Relaxed structures from a DFT study of an adlayer of atomic C on Si-terminated hexagonal MoSi2(10-11)

They can include metastable forms and reference structures, such as a clean host or a free molecule. Learned potentials proposed many of the starting structures, and made any amorphous part.

A slab (CMo18Si42), relaxed in rev-vdW-DF2 with the first 27 atoms held:
61
Lattice="10.3614 0 0 -1.1248 10.3002 0 0 0 20" pbc="T T F"
Si 4.466 0.665 6
Si 9.451 2.389 6.018
Si 7.545 4.098 6
Si 2.169 5.822 6.018
Si 0.262 7.532 6
Si 5.248 9.255 6.018
Si 1.502 1.751 6.596
Si 4.58 5.184 6.596
Si 7.659 8.617 6.596
Si 7.383 1.099 7.139
Mo 5.476 2.832 7.148
Si 0.1 4.532 7.139
Mo 8.555 6.265 7.148
Si 3.179 7.965 7.139
Mo 1.273 9.699 7.148
Mo 9.818 0.487 7.717
Mo 2.536 3.92 7.717
Mo 5.614 7.354 7.717
Si 3.408 1.566 8.296
Mo 8.417 3.292 8.287
Si 6.487 4.999 8.296
Mo 1.134 6.726 8.287
Si -0.796 8.433 8.296
Mo 4.213 10.159 8.287
Si 0.491 2.657 8.839
Si 3.57 6.09 8.839
Si 6.649 9.524 8.839
Si 1.388 0.374 9.397
Si 6.385 2.092 9.426
Si 4.479 3.792 9.361
Si 9.432 5.564 9.421
Si 7.543 7.246 9.384
Si 2.155 8.958 9.417
Si 8.785 1.482 10.086
Si 1.448 4.902 10.064
Si 4.585 8.322 10.062
Si 4.319 0.782 10.525
Mo 2.389 2.569 10.5
Mo 5.407 5.959 10.501
Mo 8.517 9.433 10.482
Si 7.345 4.242 10.602
Si 0.068 7.688 10.604
Mo 6.735 0.155 11.15
Mo 9.755 3.662 11.105
Mo 2.494 7.064 11.188
Mo 5.271 3.001 11.629
Mo 8.35 6.489 11.611
Mo 1.085 9.917 11.646
Si 3.417 4.84 11.651
Si 0.299 1.277 11.917
Si 6.468 8.118 11.863
Si 7.68 2.364 12.247
Si 3.524 9.21 12.22
Si 0.38 5.819 12.276
C 2.98 3.303 12.567
Si 8.771 0.056 12.85
Si 3.511 1.509 12.755
Si 6.358 5.174 12.84
Si 9.343 8.589 12.822
Si 4.582 6.883 12.887
Si 1.151 3.379 13.042

A slab (C4Mo18Si42), relaxed in rev-vdW-DF2 with the first 27 atoms held:
64
Lattice="10.3614 0 0 -1.1248 10.3002 0 0 0 20" pbc="T T F"
Si 4.466 0.665 6
Si 9.451 2.389 6.018
Si 7.545 4.098 6
Si 2.169 5.822 6.018
Si 0.262 7.532 6
Si 5.248 9.255 6.018
Si 1.502 1.751 6.596
Si 4.58 5.184 6.596
Si 7.659 8.617 6.596
Si 7.383 1.099 7.139
Mo 5.476 2.832 7.148
Si 0.1 4.532 7.139
Mo 8.555 6.265 7.148
Si 3.179 7.965 7.139
Mo 1.273 9.699 7.148
Mo 9.818 0.487 7.717
Mo 2.536 3.92 7.717
Mo 5.614 7.354 7.717
Si 3.408 1.566 8.296
Mo 8.417 3.292 8.287
Si 6.487 4.999 8.296
Mo 1.134 6.726 8.287
Si -0.796 8.433 8.296
Mo 4.213 10.159 8.287
Si 0.491 2.657 8.839
Si 3.57 6.09 8.839
Si 6.649 9.524 8.839
Si 1.366 0.359 9.38
Si 6.366 2.091 9.398
Si 4.446 3.797 9.371
Si 9.455 5.534 9.397
Si 7.517 7.213 9.42
Si 2.168 8.975 9.399
Si 8.744 1.392 9.988
Si 1.482 4.897 10.033
Si 4.581 8.313 10.009
Si 4.34 0.821 10.482
Si 7.38 4.228 10.49
Mo 2.353 2.511 10.558
Mo 5.453 5.915 10.582
Si 0.166 7.639 10.582
Mo 8.521 9.322 10.57
Mo 6.723 0.142 11.124
Mo 9.757 3.592 11.144
Mo 2.576 7.077 11.12
Mo 5.277 3.052 11.601
Mo 8.487 6.403 11.649
Mo 1.113 9.95 11.598
Si 3.198 4.716 11.928
Si 6.352 8.089 11.94
Si 0.133 1.234 11.953
Si 7.629 2.439 12.227
Si 3.491 9.361 12.219
C -0.372 5.142 12.387
C 1.859 1.643 12.653
C 4.936 5.04 12.689
C 8.067 8.447 12.702
Si 3.677 1.43 12.844
Si 7.484 10.258 12.843
Si 1.289 3.442 12.867
Si 6.753 4.8 12.939
Si 0.781 6.484 12.86
Si 4.463 6.862 12.871
Si -0.467 8.45 12.959

A slab (C4Mo18Si42), relaxed in rev-vdW-DF2 with the first 27 atoms held:
64
Lattice="10.3614 0 0 -1.1248 10.3002 0 0 0 20" pbc="T T F"
Si 4.466 0.665 6
Si 9.451 2.389 6.018
Si 7.545 4.098 6
Si 2.169 5.822 6.018
Si 0.262 7.532 6
Si 5.248 9.255 6.018
Si 1.502 1.751 6.596
Si 4.58 5.184 6.596
Si 7.659 8.617 6.596
Si 7.383 1.099 7.139
Mo 5.476 2.832 7.148
Si 0.1 4.532 7.139
Mo 8.555 6.265 7.148
Si 3.179 7.965 7.139
Mo 1.273 9.699 7.148
Mo 9.818 0.487 7.717
Mo 2.536 3.92 7.717
Mo 5.614 7.354 7.717
Si 3.408 1.566 8.296
Mo 8.417 3.292 8.287
Si 6.487 4.999 8.296
Mo 1.134 6.726 8.287
Si -0.796 8.433 8.296
Mo 4.213 10.159 8.287
Si 0.491 2.657 8.839
Si 3.57 6.09 8.839
Si 6.649 9.524 8.839
Si 1.371 0.366 9.404
Si 6.37 2.078 9.395
Si 4.466 3.77 9.376
Si 9.451 5.564 9.38
Si 7.537 7.224 9.396
Si 2.161 8.974 9.415
Si 8.746 1.408 9.984
Si 1.464 4.855 10.002
Si 4.561 8.297 10.004
Si 4.325 0.826 10.521
Si 7.425 4.186 10.496
Si 0.146 7.65 10.527
Mo 2.378 2.508 10.575
Mo 5.451 5.88 10.58
Mo 8.531 9.351 10.622
Mo 9.777 3.607 10.997
Mo 6.718 0.142 11.148
Mo 2.531 7.002 11.104
Mo 5.329 3.029 11.629
Mo 8.44 6.437 11.617
Si 3.347 4.71 11.74
Mo 1.108 9.929 11.661
Si 6.328 8.05 11.897
Si 0.103 1.199 11.97
Si 0.491 5.673 12.235
Si 3.456 9.317 12.198
Si 7.661 2.394 12.321
C 1.765 1.868 12.662
C 4.987 5.036 12.705
C 8.037 8.371 12.695
Si 3.551 1.545 12.86
C 9.407 2.558 12.89
Si 6.81 4.847 12.862
Si 4.416 6.834 12.867
Si -0.487 8.233 12.874
Si 7.362 10.097 12.957
Si 0.663 3.326 13.412

A slab (C4Mo18Si42), relaxed in rev-vdW-DF2 with the first 27 atoms held:
64
Lattice="10.3614 0 0 -1.1248 10.3002 0 0 0 20" pbc="T T F"
Si 4.466 0.665 6
Si 9.451 2.389 6.018
Si 7.545 4.098 6
Si 2.169 5.822 6.018
Si 0.262 7.532 6
Si 5.248 9.255 6.018
Si 1.502 1.751 6.596
Si 4.58 5.184 6.596
Si 7.659 8.617 6.596
Si 7.383 1.099 7.139
Mo 5.476 2.832 7.148
Si 0.1 4.532 7.139
Mo 8.555 6.265 7.148
Si 3.179 7.965 7.139
Mo 1.273 9.699 7.148
Mo 9.818 0.487 7.717
Mo 2.536 3.92 7.717
Mo 5.614 7.354 7.717
Si 3.408 1.566 8.296
Mo 8.417 3.292 8.287
Si 6.487 4.999 8.296
Mo 1.134 6.726 8.287
Si -0.796 8.433 8.296
Mo 4.213 10.159 8.287
Si 0.491 2.657 8.839
Si 3.57 6.09 8.839
Si 6.649 9.524 8.839
Si 1.367 0.364 9.371
Si 6.376 2.1 9.397
Si 4.438 3.779 9.42
Si 9.45 5.541 9.4
Si 7.524 7.226 9.379
Si 2.163 8.958 9.398
Si 8.766 1.463 10.032
Si 1.502 4.879 10.009
Si 4.54 8.259 9.989
Si 4.302 0.794 10.491
Si 0.136 7.688 10.481
Mo 2.375 2.481 10.582
Si 7.448 4.207 10.582
Mo 5.441 5.889 10.57
Mo 8.51 9.377 10.557
Mo 6.68 0.159 11.144
Mo 9.859 3.642 11.12
Mo 2.518 7.01 11.124
Mo 5.408 2.969 11.648
Mo 8.396 6.517 11.598
Mo 1.072 9.919 11.601
Si 0.12 1.282 11.928
Si 3.272 4.656 11.939
Si 6.291 8.1 11.953
Si 0.413 5.927 12.218
Si 3.426 9.307 12.229
C 6.908 1.707 12.388
C 1.86 1.605 12.688
C 4.987 5.014 12.702
C 8.017 8.51 12.653
Si 4.405 6.825 12.844
Si -0.525 8.296 12.844
Si 8.571 0.008 12.867
Si 3.676 1.365 12.943
Si 8.062 3.05 12.859
Si 1.384 3.427 12.871
Si 6.814 5.017 12.957

A slab (C4Mo18Si42), relaxed in rev-vdW-DF2 with the first 27 atoms held:
64
Lattice="10.3614 0 0 -1.1248 10.3002 0 0 0 20" pbc="T T F"
Si 4.466 0.665 6
Si 9.451 2.389 6.018
Si 7.545 4.098 6
Si 2.169 5.822 6.018
Si 0.262 7.532 6
Si 5.248 9.255 6.018
Si 1.502 1.751 6.596
Si 4.58 5.184 6.596
Si 7.659 8.617 6.596
Si 7.383 1.099 7.139
Mo 5.476 2.832 7.148
Si 0.1 4.532 7.139
Mo 8.555 6.265 7.148
Si 3.179 7.965 7.139
Mo 1.273 9.699 7.148
Mo 9.818 0.487 7.717
Mo 2.536 3.92 7.717
Mo 5.614 7.354 7.717
Si 3.408 1.566 8.296
Mo 8.417 3.292 8.287
Si 6.487 4.999 8.296
Mo 1.134 6.726 8.287
Si -0.796 8.433 8.296
Mo 4.213 10.159 8.287
Si 0.491 2.657 8.839
Si 3.57 6.09 8.839
Si 6.649 9.524 8.839
Si 1.404 0.349 9.376
Si 6.338 2.08 9.429
Si 4.486 3.797 9.351
Si 9.446 5.525 9.377
Si 7.529 7.219 9.391
Si 2.182 9.009 9.401
Si 8.709 1.429 10.034
Si 1.469 4.889 10.007
Si 4.565 8.333 10.057
Mo 2.339 2.566 10.511
Mo 5.41 5.973 10.522
Si 0.128 7.604 10.55
Si 4.31 0.801 10.641
Si 7.355 4.266 10.551
Mo 8.597 9.363 10.625
Mo 2.501 7.061 10.979
Mo 6.752 0.112 11.238
Mo 9.791 3.671 11.169
Si 0.346 1.461 11.508
Mo 5.261 3.052 11.624
Mo 8.392 6.395 11.574
Mo 1.104 9.902 11.661
Si 3.387 4.708 11.753
Si 6.194 7.96 12.029
Si 7.635 2.463 12.239
Si 0.434 5.822 12.342
Si 3.406 9.183 12.358
C 0.112 0.084 12.617
C 7.963 8.192 12.688
Si 3.285 1.803 12.849
Si 6.392 5.13 12.814
Si 1.383 3.382 12.873
C 2.265 5.855 12.885
C 5.25 6.604 12.856
Si -0.565 8.481 12.945
Si 7.521 10.021 12.893
Si 3.549 7.082 13.473

A slab (C6Mo18Si42), relaxed in rev-vdW-DF2 with the first 27 atoms held:
66
Lattice="10.3614 0 0 -1.1248 10.3002 0 0 0 20" pbc="T T F"
Si 4.466 0.665 6
Si 9.451 2.389 6.018
Si 7.545 4.098 6
Si 2.169 5.822 6.018
Si 0.262 7.532 6
Si 5.248 9.255 6.018
Si 1.502 1.751 6.596
Si 4.58 5.184 6.596
Si 7.659 8.617 6.596
Si 7.383 1.099 7.139
Mo 5.476 2.832 7.148
Si 0.1 4.532 7.139
Mo 8.555 6.265 7.148
Si 3.179 7.965 7.139
Mo 1.273 9.699 7.148
Mo 9.818 0.487 7.717
Mo 2.536 3.92 7.717
Mo 5.614 7.354 7.717
Si 3.408 1.566 8.296
Mo 8.417 3.292 8.287
Si 6.487 4.999 8.296
Mo 1.134 6.726 8.287
Si -0.796 8.433 8.296
Mo 4.213 10.159 8.287
Si 0.491 2.657 8.839
Si 3.57 6.09 8.839
Si 6.649 9.524 8.839
Si 1.365 0.351 9.435
Si 6.376 2.125 9.433
Si 4.455 3.756 9.404
Si 9.432 5.561 9.384
Si 7.536 7.219 9.375
Si 2.161 8.994 9.432
Si 1.447 4.847 9.935
Si 8.794 1.42 9.976
Si 4.513 8.297 10.024
Si 7.379 4.252 10.525
Si 0.143 7.661 10.526
Si 4.4 0.723 10.633
Mo 2.388 2.491 10.566
Mo 5.438 5.924 10.568
Mo 8.571 9.314 10.572
Mo 9.767 3.649 11.028
Mo 6.838 0.215 11.083
Mo 2.476 6.98 11.064
Mo 8.383 6.489 11.631
Mo 5.341 3.071 11.68
Si 3.314 4.65 11.675
Si 6.289 8.023 11.744
Mo 1.174 9.915 11.694
Si -0.12 1.232 12.027
Si 0.306 5.812 12.235
Si 7.72 2.575 12.352
Si 3.384 8.791 12.59
C 1.737 1.692 12.694
Si 1.173 3.465 12.655
C 4.816 5.254 12.717
C 7.963 8.51 12.691
Si 3.604 1.486 12.864
Si 6.609 5.042 12.888
Si -0.596 8.389 12.869
C 5.182 9.148 12.857
C 8.524 1.069 12.983
C 2.006 5.437 12.951
Si 6.787 9.748 13.461
Si 3.478 6.387 13.645

A slab (C6Mo18Si42), relaxed in rev-vdW-DF2 with the first 27 atoms held:
66
Lattice="10.3614 0 0 -1.1248 10.3002 0 0 0 20" pbc="T T F"
Si 4.466 0.665 6
Si 9.451 2.389 6.018
Si 7.545 4.098 6
Si 2.169 5.822 6.018
Si 0.262 7.532 6
Si 5.248 9.255 6.018
Si 1.502 1.751 6.596
Si 4.58 5.184 6.596
Si 7.659 8.617 6.596
Si 7.383 1.099 7.139
Mo 5.476 2.832 7.148
Si 0.1 4.532 7.139
Mo 8.555 6.265 7.148
Si 3.179 7.965 7.139
Mo 1.273 9.699 7.148
Mo 9.818 0.487 7.717
Mo 2.536 3.92 7.717
Mo 5.614 7.354 7.717
Si 3.408 1.566 8.296
Mo 8.417 3.292 8.287
Si 6.487 4.999 8.296
Mo 1.134 6.726 8.287
Si -0.796 8.433 8.296
Mo 4.213 10.159 8.287
Si 0.491 2.657 8.839
Si 3.57 6.09 8.839
Si 6.649 9.524 8.839
Si 1.41 0.31 9.359
Si 6.341 2.131 9.397
Si 4.439 3.806 9.387
Si 9.443 5.534 9.417
Si 7.507 7.214 9.415
Si 2.19 8.961 9.386
Si 8.728 1.44 9.945
Si 1.485 4.807 9.963
Si 4.588 8.324 10.012
Si 7.45 4.244 10.543
Si 0.092 7.635 10.501
Si 4.363 0.766 10.584
Mo 2.382 2.407 10.569
Mo 5.439 5.945 10.558
Mo 8.559 9.374 10.602
Mo 6.765 0.22 11.108
Mo 9.879 3.571 11.144
Mo 2.454 7.053 11.086
Si 0.335 1.174 11.529
Mo 5.308 3.097 11.611
Mo 1.222 9.803 11.642
Mo 8.372 6.519 11.662
Si 2.897 4.607 12.009
Si 6.254 8.152 11.978
Si 7.599 2.426 12.302
Si 0.344 5.905 12.358
C 2.772 8.537 12.369
C 4.724 5.072 12.611
Si 8.601 0.119 12.694
C 1.846 1.495 12.741
Si 6.598 4.956 12.841
Si 4.288 6.902 12.811
C 8.02 8.626 12.778
Si 3.668 1.603 12.927
Si 3.831 9.937 12.897
C 9.332 2.019 13.031
C 1.145 4.386 12.968
Si -0.54 8.325 12.954
Si 0.64 2.721 13.471

A slab (C6Mo18Si42), relaxed in rev-vdW-DF2 with the first 27 atoms held:
66
Lattice="10.3614 0 0 -1.1248 10.3002 0 0 0 20" pbc="T T F"
Si 4.466 0.665 6
Si 9.451 2.389 6.018
Si 7.545 4.098 6
Si 2.169 5.822 6.018
Si 0.262 7.532 6
Si 5.248 9.255 6.018
Si 1.502 1.751 6.596
Si 4.58 5.184 6.596
Si 7.659 8.617 6.596
Si 7.383 1.099 7.139
Mo 5.476 2.832 7.148
Si 0.1 4.532 7.139
Mo 8.555 6.265 7.148
Si 3.179 7.965 7.139
Mo 1.273 9.699 7.148
Mo 9.818 0.487 7.717
Mo 2.536 3.92 7.717
Mo 5.614 7.354 7.717
Si 3.408 1.566 8.296
Mo 8.417 3.292 8.287
Si 6.487 4.999 8.296
Mo 1.134 6.726 8.287
Si -0.796 8.433 8.296
Mo 4.213 10.159 8.287
Si 0.491 2.657 8.839
Si 3.57 6.09 8.839
Si 6.649 9.524 8.839
Si 1.369 0.359 9.404
Si 6.339 2.163 9.422
Si 4.448 3.793 9.404
Si 9.418 5.597 9.422
Si 7.526 7.226 9.403
Si 2.135 9.03 9.422
Si 8.707 1.416 10.009
Si 1.425 4.849 10.008
Si 4.503 8.282 10.009
Mo 2.369 2.499 10.541
Mo 5.448 5.932 10.541
Mo 8.526 9.366 10.542
Si 4.303 0.773 10.636
Si 7.382 4.205 10.637
Si 0.099 7.64 10.636
Mo 6.679 0.208 10.971
Mo 9.759 3.641 10.971
Mo 2.476 7.075 10.971
Mo 5.306 3.097 11.677
Mo 8.384 6.53 11.677
Mo 1.102 9.964 11.677
Si 0.124 1.235 11.818
Si 3.202 4.668 11.818
Si 6.284 8.103 11.816
Si 7.564 2.032 12.493
Si 0.282 5.466 12.493
Si 3.362 8.9 12.491
C 1.725 1.923 12.667
C 4.803 5.357 12.665
C 7.884 8.79 12.668
C 9.329 2.346 12.803
C 2.046 5.781 12.803
C 5.127 9.213 12.802
Si 3.509 1.62 12.887
Si 6.588 5.054 12.887
Si -0.693 8.486 12.887
Si 0.411 3.151 13.579
Si 3.491 6.584 13.578
Si 6.57 10.017 13.578

A slab (C6Mo18Si42), relaxed in rev-vdW-DF2 with the first 27 atoms held:
66
Lattice="10.3614 0 0 -1.1248 10.3002 0 0 0 20" pbc="T T F"
Si 4.466 0.665 6
Si 9.451 2.389 6.018
Si 7.545 4.098 6
Si 2.169 5.822 6.018
Si 0.262 7.532 6
Si 5.248 9.255 6.018
Si 1.502 1.751 6.596
Si 4.58 5.184 6.596
Si 7.659 8.617 6.596
Si 7.383 1.099 7.139
Mo 5.476 2.832 7.148
Si 0.1 4.532 7.139
Mo 8.555 6.265 7.148
Si 3.179 7.965 7.139
Mo 1.273 9.699 7.148
Mo 9.818 0.487 7.717
Mo 2.536 3.92 7.717
Mo 5.614 7.354 7.717
Si 3.408 1.566 8.296
Mo 8.417 3.292 8.287
Si 6.487 4.999 8.296
Mo 1.134 6.726 8.287
Si -0.796 8.433 8.296
Mo 4.213 10.159 8.287
Si 0.491 2.657 8.839
Si 3.57 6.09 8.839
Si 6.649 9.524 8.839
Si 7.539 7.2 9.338
Si 1.398 0.38 9.353
Si 6.365 2.105 9.412
Si 4.457 3.805 9.411
Si 9.455 5.549 9.412
Si 2.154 9.01 9.422
Si 8.742 1.394 10.033
Si 4.508 8.293 9.974
Si 1.485 4.891 10.079
Mo 2.347 2.548 10.548
Si 7.427 4.162 10.54
Mo 5.479 5.945 10.546
Si 0.109 7.676 10.535
Si 4.353 0.856 10.587
Mo 8.545 9.323 10.568
Mo 9.801 3.575 11.004
Mo 6.716 0.13 11.083
Mo 2.484 7.071 11.15
Mo 5.367 3.082 11.632
Mo 8.384 6.493 11.596
Mo 1.136 10.044 11.611
Si 0.239 1.174 11.741
Si 6.453 8.103 11.654
Si 3.187 4.657 12.082
C 0.331 7.01 12.349
Si 3.436 9.256 12.281
Si 7.76 2.042 12.431
C 4.988 5.17 12.713
Si 4.352 6.931 12.692
C 8.049 8.532 12.721
Si 3.407 1.793 12.824
Si 6.807 4.878 12.845
Si -0.175 5.334 12.766
C 9.572 2.292 12.862
C 2.241 3.248 12.881
Si -0.469 8.631 12.921
C 5.171 8.795 13.007
Si 0.507 3.379 13.591
Si 6.729 9.714 13.649

A slab (C8Mo18Si42), relaxed in rev-vdW-DF2 with the first 27 atoms held:
68
Lattice="10.3614 0 0 -1.1248 10.3002 0 0 0 20" pbc="T T F"
Si 4.466 0.665 6
Si 9.451 2.389 6.018
Si 7.545 4.098 6
Si 2.169 5.822 6.018
Si 0.262 7.532 6
Si 5.248 9.255 6.018
Si 1.502 1.751 6.596
Si 4.58 5.184 6.596
Si 7.659 8.617 6.596
Si 7.383 1.099 7.139
Mo 5.476 2.832 7.148
Si 0.1 4.532 7.139
Mo 8.555 6.265 7.148
Si 3.179 7.965 7.139
Mo 1.273 9.699 7.148
Mo 9.818 0.487 7.717
Mo 2.536 3.92 7.717
Mo 5.614 7.354 7.717
Si 3.408 1.566 8.296
Mo 8.417 3.292 8.287
Si 6.487 4.999 8.296
Mo 1.134 6.726 8.287
Si -0.796 8.433 8.296
Mo 4.213 10.159 8.287
Si 0.491 2.657 8.839
Si 3.57 6.09 8.839
Si 6.649 9.524 8.839
Si 1.399 0.38 9.326
Si 7.559 7.211 9.331
Si 6.36 2.095 9.393
Si 4.424 3.802 9.446
Si 9.466 5.563 9.397
Si 2.133 8.956 9.388
Si 4.508 8.25 9.972
Si 8.756 1.477 10.127
Si 1.521 4.904 10.143
Si 4.309 0.781 10.465
Mo 2.376 2.516 10.472
Si 7.326 4.111 10.498
Si 0.095 7.628 10.588
Mo 8.527 9.379 10.562
Mo 5.423 5.92 10.693
Mo 6.672 0.146 11.046
Mo 9.718 3.71 11.131
Mo 2.503 7.074 11.228
Mo 5.346 2.849 11.646
Mo 8.399 6.51 11.56
Mo 1.121 9.973 11.562
Si 0.352 1.155 11.723
Si 6.473 8.15 11.651
Si 3.601 4.994 12.217
Si 3.374 9.303 12.168
C 0.096 6.952 12.452
C 7.139 1.502 12.639
C 2.91 3.295 12.553
Si 3.482 1.516 12.727
C 7.957 8.81 12.744
Si 6.567 4.748 12.793
Si 4.338 7.272 12.931
Si -0.555 8.677 12.913
C 5.101 9.024 12.926
Si 8.435 2.725 12.972
C 8.491 4.616 13.044
C -0.175 2.269 13.061
Si 1.159 3.515 13.114
C 5.077 5.681 13.241
Si -0.152 5.343 13.254
Si 6.539 10.078 13.467

A slab (C8Mo18Si42), relaxed in rev-vdW-DF2 with the first 27 atoms held:
68
Lattice="10.3614 0 0 -1.1248 10.3002 0 0 0 20" pbc="T T F"
Si 4.466 0.665 6
Si 9.451 2.389 6.018
Si 7.545 4.098 6
Si 2.169 5.822 6.018
Si 0.262 7.532 6
Si 5.248 9.255 6.018
Si 1.502 1.751 6.596
Si 4.58 5.184 6.596
Si 7.659 8.617 6.596
Si 7.383 1.099 7.139
Mo 5.476 2.832 7.148
Si 0.1 4.532 7.139
Mo 8.555 6.265 7.148
Si 3.179 7.965 7.139
Mo 1.273 9.699 7.148
Mo 9.818 0.487 7.717
Mo 2.536 3.92 7.717
Mo 5.614 7.354 7.717
Si 3.408 1.566 8.296
Mo 8.417 3.292 8.287
Si 6.487 4.999 8.296
Mo 1.134 6.726 8.287
Si -0.796 8.433 8.296
Mo 4.213 10.159 8.287
Si 0.491 2.657 8.839
Si 3.57 6.09 8.839
Si 6.649 9.524 8.839
Si 1.408 0.378 9.346
Si 7.546 7.207 9.291
Si 6.368 2.097 9.443
Si 4.429 3.801 9.378
Si 9.46 5.555 9.398
Si 2.162 8.991 9.415
Si 4.518 8.279 9.969
Si 8.733 1.48 10.133
Si 1.42 4.876 10.125
Mo 2.349 2.54 10.513
Mo 5.477 5.921 10.527
Si 0.134 7.646 10.54
Mo 8.57 9.373 10.541
Si 4.372 0.848 10.601
Si 7.37 4.212 10.552
Mo 6.746 0.076 11.069
Mo 9.661 3.693 11.181
Mo 2.507 7.028 11.179
Mo 8.447 6.593 11.498
Si 6.472 8.074 11.608
Mo 1.17 9.995 11.6
Si 0.329 1.163 11.716
Mo 5.318 3.108 11.715
Si 3.256 4.649 12.055
Si 3.466 9.202 12.257
C 0.279 6.915 12.402
Si 4.423 6.882 12.7
C 8.069 8.537 12.726
Si 3.354 1.698 12.779
C 2.331 3.227 12.843
C 5.155 5.158 12.774
Si 7.935 1.62 12.869
C 9.72 2.147 12.936
C 8.354 5.024 12.884
Si -0.45 8.596 12.907
C 5.19 8.78 12.992
Si -0.261 5.352 13.185
C 6.543 2.697 13.319
Si 0.625 3.334 13.52
Si 6.734 4.468 13.516
Si 6.746 9.625 13.637

A slab (C8Mo18Si42), relaxed in rev-vdW-DF2 with the first 27 atoms held:
68
Lattice="10.3614 0 0 -1.1248 10.3002 0 0 0 20" pbc="T T F"
Si 4.466 0.665 6
Si 9.451 2.389 6.018
Si 7.545 4.098 6
Si 2.169 5.822 6.018
Si 0.262 7.532 6
Si 5.248 9.255 6.018
Si 1.502 1.751 6.596
Si 4.58 5.184 6.596
Si 7.659 8.617 6.596
Si 7.383 1.099 7.139
Mo 5.476 2.832 7.148
Si 0.1 4.532 7.139
Mo 8.555 6.265 7.148
Si 3.179 7.965 7.139
Mo 1.273 9.699 7.148
Mo 9.818 0.487 7.717
Mo 2.536 3.92 7.717
Mo 5.614 7.354 7.717
Si 3.408 1.566 8.296
Mo 8.417 3.292 8.287
Si 6.487 4.999 8.296
Mo 1.134 6.726 8.287
Si -0.796 8.433 8.296
Mo 4.213 10.159 8.287
Si 0.491 2.657 8.839
Si 3.57 6.09 8.839
Si 6.649 9.524 8.839
Si 1.387 0.363 9.311
Si 7.555 7.199 9.322
Si 6.375 2.111 9.442
Si 4.43 3.812 9.354
Si 9.471 5.534 9.41
Si 2.164 8.996 9.412
Si 4.515 8.287 9.971
Si 8.747 1.401 10.077
Si 1.476 4.863 10.098
Si 7.455 4.21 10.55
Mo 5.492 5.935 10.532
Si 0.126 7.663 10.523
Mo 8.57 9.322 10.54
Si 4.39 0.87 10.561
Mo 2.382 2.508 10.566
Mo 9.807 3.562 11.047
Mo 6.731 0.099 11.09
Mo 2.491 7.082 11.171
Mo 5.319 3.193 11.64
Mo 8.398 6.504 11.609
Si 6.461 8.086 11.613
Mo 1.159 10.005 11.623
Si 0.344 1.17 11.658
Si 3.195 4.672 12.081
C 0.383 6.956 12.342
Si 3.546 9.343 12.423
Si 7.995 1.733 12.7
C 5.047 5.232 12.743
Si 4.356 6.948 12.686
C 8.064 8.556 12.706
Si -0.245 5.316 12.846
Si 3.57 1.947 12.947
C 9.771 2.133 12.911
C 6.876 3.129 12.94
C 2.289 3.262 12.943
Si -0.472 8.563 12.891
Si 6.865 4.966 13.022
C 5.259 8.771 12.992
C 3.461 0.144 13.23
Si 0.561 3.357 13.593
Si 6.773 9.661 13.688

A slab (C10Mo18Si42), relaxed in rev-vdW-DF2 with the first 27 atoms held:
70
Lattice="10.3614 0 0 -1.1248 10.3002 0 0 0 20" pbc="T T F"
Si 4.466 0.665 6
Si 9.451 2.389 6.018
Si 7.545 4.098 6
Si 2.169 5.822 6.018
Si 0.262 7.532 6
Si 5.248 9.255 6.018
Si 1.502 1.751 6.596
Si 4.58 5.184 6.596
Si 7.659 8.617 6.596
Si 7.383 1.099 7.139
Mo 5.476 2.832 7.148
Si 0.1 4.532 7.139
Mo 8.555 6.265 7.148
Si 3.179 7.965 7.139
Mo 1.273 9.699 7.148
Mo 9.818 0.487 7.717
Mo 2.536 3.92 7.717
Mo 5.614 7.354 7.717
Si 3.408 1.566 8.296
Mo 8.417 3.292 8.287
Si 6.487 4.999 8.296
Mo 1.134 6.726 8.287
Si -0.796 8.433 8.296
Mo 4.213 10.159 8.287
Si 0.491 2.657 8.839
Si 3.57 6.09 8.839
Si 6.649 9.524 8.839
Si 7.581 7.245 9.312
Si 1.358 0.408 9.383
Si 6.378 2.085 9.373
Si 4.418 3.793 9.419
Si 9.496 5.591 9.376
Si 2.091 8.924 9.418
Si 4.494 8.251 9.986
Si 8.783 1.525 10.14
Si 1.559 4.897 10.124
Si 4.257 0.734 10.479
Mo 2.422 2.523 10.49
Si 7.319 4.118 10.486
Mo 8.472 9.459 10.526
Mo 5.459 5.914 10.642
Si 0.068 7.677 10.649
Mo 6.634 0.153 11.023
Mo 9.737 3.833 11.13
Mo 2.54 6.979 11.251
Si 6.503 8.142 11.533
Mo 5.382 2.849 11.634
Mo 8.302 6.442 11.616
Mo 1.043 9.871 11.626
Si 0.293 0.965 12.283
Si 3.764 4.983 12.256
Si 3.425 9.325 12.306
C 0.968 5.348 12.378
C 3.159 3.239 12.573
C 7.029 1.668 12.682
Si 1.407 3.644 12.812
Si 6.507 4.72 12.82
Si 8.508 2.759 12.947
Si 4.438 7.313 12.923
Si -0.813 8.864 12.949
C 5.361 8.992 12.861
C 8.218 10.088 12.875
Si 3.839 1.582 13.017
C 8.415 4.604 12.966
C -0.028 2.568 13.07
Si 7.599 0.06 13.427
C 5.119 5.732 13.353
C 9.043 7.222 13.358
C 2.274 10.218 13.39
Si -0.497 5.659 13.486
